Relaxed point defects in NaLaAgSi3 (Fmmm)

Each is one defect in a periodic cell, named by the atoms that it adds and removes. Nearby atoms may have rearranged, and its site needn't be the most stable one. Unless it was free, the lattice is the bulk crystal's, which may come from another functional.

P in place of one Na atom (Ag10La10Na9PSi30), relaxed in r2SCAN:
60
Lattice="-8.3281 -4.432 -7.2523 -8.3281 -4.432 7.2523 20.8201 22.1599 0" pbc="T T T"
Si -8.352 -4.436 -4.963
Si -4.173 0.053 -4.946
Si -0.011 4.418 -4.925
Si 4.154 8.885 -4.92
Si 8.339 13.243 -4.909
Na 2.103 6.634 -3.67
Na -2.111 2.219 -3.633
Na 6.244 11.093 -3.637
Na 10.396 15.512 -3.64
P -5.428 -2.755 -2.605
Ag -4.204 -0.074 -2.483
Ag -0.016 4.454 -2.466
Ag 4.169 8.88 -2.472
Ag 8.312 13.318 -2.457
Ag 12.442 17.699 -2.514
Si -10.486 -4.384 -1.189
Si -2.043 0.018 -1.211
Si -6.334 0.172 -1.162
Si -2.159 4.448 -1.173
Si 2.134 4.461 -1.194
Si 6.31 8.9 -1.181
Si 6.161 13.306 -1.199
Si 10.449 13.315 -1.166
Si 14.612 17.663 -1.232
Si 2.06 8.929 -1.124
La -8.307 -2.149 -0.082
La -12.509 -6.576 -0.013
La -0.017 2.194 -0.011
La -4.18 2.263 -0.04
La 4.161 6.64 -0.036
La -0.004 6.656 0.036
La 4.15 11.129 -0.038
La 8.289 11.089 0.044
La 12.481 15.508 -0.013
La 16.652 19.914 -0.018
Si -10.483 -4.393 1.147
Si -2.034 -0.013 1.126
Si 2.143 4.438 1.147
Si 6.147 13.328 1.132
Si 14.648 17.768 1.139
Si -6.32 -0.001 1.159
Si -2.156 4.426 1.168
Si 2.032 8.835 1.213
Si 6.298 8.859 1.162
Si 10.454 13.346 1.18
Ag -8.332 -4.391 2.417
Ag -4.168 0.021 2.429
Ag 8.278 13.346 2.446
Ag 0.001 4.435 2.456
Ag 4.172 8.86 2.465
Na -6.266 -2.202 3.621
Na -2.062 2.228 3.606
Na 2.093 6.644 3.626
Na 6.216 11.06 3.582
Na 10.387 15.551 3.615
Si -8.345 -4.424 4.876
Si -4.171 0.015 4.882
Si 0.003 4.483 4.907
Si 4.147 8.912 4.918
Si 8.389 13.085 4.915

P in place of one La atom (Ag10La9Na10PSi30), relaxed in r2SCAN:
60
Lattice="-8.3281 -4.432 -7.2523 -8.3281 -4.432 7.2523 20.8201 22.1599 0" pbc="T T T"
Si -4.145 0.034 -4.914
Si 0.016 4.397 -4.903
Si 4.172 8.837 -4.918
Si 8.351 13.318 -4.906
Si 12.561 17.561 -4.875
Na -6.252 -2.228 -3.678
Na -2.027 2.212 -3.668
Na 2.078 6.646 -3.6
Na 6.298 11.052 -3.615
Na 10.419 15.511 -3.59
Ag 4.181 8.879 -2.458
Ag -4.119 0.038 -2.447
Ag 0.038 4.397 -2.432
Ag 8.324 13.288 -2.449
Ag 12.526 17.71 -2.44
Si -10.444 -4.441 -1.171
Si -6.296 -0.023 -1.174
Si -1.928 0.19 -1.207
Si -2.127 4.359 -1.201
Si 2.172 4.473 -1.162
Si 2.039 8.902 -1.168
Si 6.329 8.855 -1.169
Si 6.19 13.335 -1.154
Si 10.463 13.338 -1.174
Si 14.671 17.706 -1.167
La -12.507 -6.588 0
La -8.299 -2.195 0
La -4.263 2.247 0
P -1.307 2.182 0
La 4.211 6.631 0
La 0.051 6.658 0
La 8.343 11.029 0
La 4.179 11.12 0
La 12.51 15.482 0
La 16.661 19.935 0
Si -10.444 -4.441 1.171
Si -6.296 -0.023 1.174
Si -1.928 0.19 1.207
Si -2.127 4.359 1.201
Si 2.172 4.473 1.162
Si 2.039 8.902 1.168
Si 6.329 8.855 1.169
Si 6.19 13.335 1.154
Si 10.463 13.338 1.174
Si 14.671 17.706 1.167
Ag -4.119 0.038 2.447
Ag 0.038 4.397 2.432
Ag 8.324 13.288 2.449
Ag 12.526 17.71 2.44
Ag 4.181 8.879 2.458
Na 2.078 6.646 3.6
Na 6.298 11.052 3.615
Na 10.419 15.511 3.59
Na -6.252 -2.228 3.678
Na -2.027 2.212 3.668
Si -4.145 0.034 4.914
Si 0.016 4.397 4.903
Si 4.172 8.837 4.918
Si 8.351 13.318 4.906
Si 12.561 17.561 4.875

P in place of one Ag atom (Ag9La10Na10PSi30), relaxed in r2SCAN:
60
Lattice="-8.3281 -4.432 -7.2523 -8.3281 -4.432 7.2523 20.8201 22.1599 0" pbc="T T T"
Si 12.496 17.729 -5.009
Si -4.188 -0.004 -4.925
Si -0.002 4.502 -4.919
Si 4.175 8.797 -4.919
Si 8.36 13.305 -4.924
Na -6.333 -2.239 -3.627
Na -2.074 2.23 -3.624
Na 2.086 6.65 -3.631
Na 6.245 11.07 -3.623
Na 10.507 15.54 -3.623
Ag -4.18 -0.007 -2.48
Ag 0.02 4.446 -2.465
Ag 4.152 8.853 -2.465
Ag 8.352 13.307 -2.479
P -8.325 -4.429 -2.081
Si -6.303 0.002 -1.175
Si -2.045 -0.005 -1.207
Si -2.128 4.439 -1.182
Si 2.18 4.433 -1.195
Si 1.992 8.866 -1.195
Si 6.3 8.862 -1.183
Si 6.217 13.306 -1.207
Si 10.475 13.298 -1.176
Si -10.443 -4.454 -1.066
Si 14.615 17.755 -1.066
La -12.481 -6.62 0.003
La -8.325 -2.18 -0.032
La -4.157 2.245 -0.02
La 0.011 2.17 -0.003
La 4.171 6.611 -0.001
La 0.001 6.691 -0.001
La 4.162 11.131 -0.002
La 8.329 11.055 -0.02
La 12.497 15.481 -0.033
La 16.654 19.92 0.003
Si -2.026 0.006 1.122
Si 2.139 4.43 1.142
Si 2.033 8.872 1.142
Si 6.199 13.293 1.122
Si -10.455 -4.417 1.239
Si -6.302 0.003 1.172
Si -2.137 4.431 1.159
Si 6.309 8.87 1.159
Si 10.475 13.297 1.172
Si 14.628 17.72 1.24
Ag 0.003 4.428 2.447
Ag 4.17 8.874 2.447
Ag -8.324 -4.43 2.487
Ag -4.138 0.016 2.455
Ag 8.311 13.284 2.454
Na -6.231 -2.197 3.63
Na -1.989 2.192 3.626
Na 2.086 6.65 3.613
Na 6.163 11.108 3.627
Na 10.403 15.498 3.63
Si -8.324 -4.43 4.928
Si -4.081 0.012 4.909
Si 0.002 4.456 4.904
Si 4.17 8.842 4.904
Si 8.253 13.291 4.909

P in place of one Si atom (Ag10La10Na10PSi29), relaxed in r2SCAN:
60
Lattice="-8.3281 -4.432 -7.2523 -8.3281 -4.432 7.2523 20.8201 22.1599 0" pbc="T T T"
P -8.328 -4.432 -5.007
Si -4.146 0.006 -4.919
Si 0.011 4.421 -4.913
Si 4.153 8.875 -4.913
Si 8.31 13.29 -4.919
Na -6.211 -2.194 -3.617
Na -2.082 2.222 -3.631
Na 2.082 6.648 -3.626
Na 6.246 11.074 -3.631
Na 10.375 15.49 -3.617
Ag -8.328 -4.432 -2.501
Ag -4.154 0.002 -2.458
Ag 0.001 4.435 -2.456
Ag 4.163 8.861 -2.456
Ag 8.318 13.294 -2.458
Si -10.469 -4.428 -1.194
Si -6.295 -0.001 -1.171
Si -2.012 0 -1.165
Si -2.136 4.429 -1.163
Si 2.132 4.426 -1.157
Si 2.032 8.869 -1.157
Si 6.3 8.867 -1.163
Si 6.176 13.296 -1.165
Si 10.459 13.297 -1.171
Si 14.633 17.724 -1.194
La -12.49 -6.599 -0.001
La -8.326 -2.177 -0.003
La 0 2.182 0.025
La -4.165 2.271 -0.003
La 4.163 6.609 0.003
La 0.001 6.687 0.003
La 8.329 11.025 -0.003
La 4.164 11.114 0.025
La 12.49 15.473 -0.003
La 16.654 19.895 -0.001
Si -10.453 -4.432 1.152
Si -6.291 0.002 1.169
Si -2.036 0.002 1.173
Si -2.141 4.435 1.179
Si 2.142 4.429 1.184
Si 2.022 8.867 1.184
Si 6.305 8.861 1.179
Si 6.2 13.294 1.173
Si 10.455 13.294 1.169
Si 14.617 17.727 1.152
Ag -8.328 -4.432 2.462
Ag -4.156 0.003 2.465
Ag 0 4.436 2.466
Ag 4.164 8.86 2.466
Ag 8.32 13.293 2.465
Na -6.246 -2.215 3.62
Na -2.116 2.241 3.637
Na 2.082 6.648 3.632
Na 6.28 11.055 3.637
Na 10.41 15.511 3.62
Si -8.328 -4.432 4.92
Si -4.178 0.002 4.918
Si 0.001 4.408 4.92
Si 4.163 8.888 4.92
Si 8.342 13.294 4.918
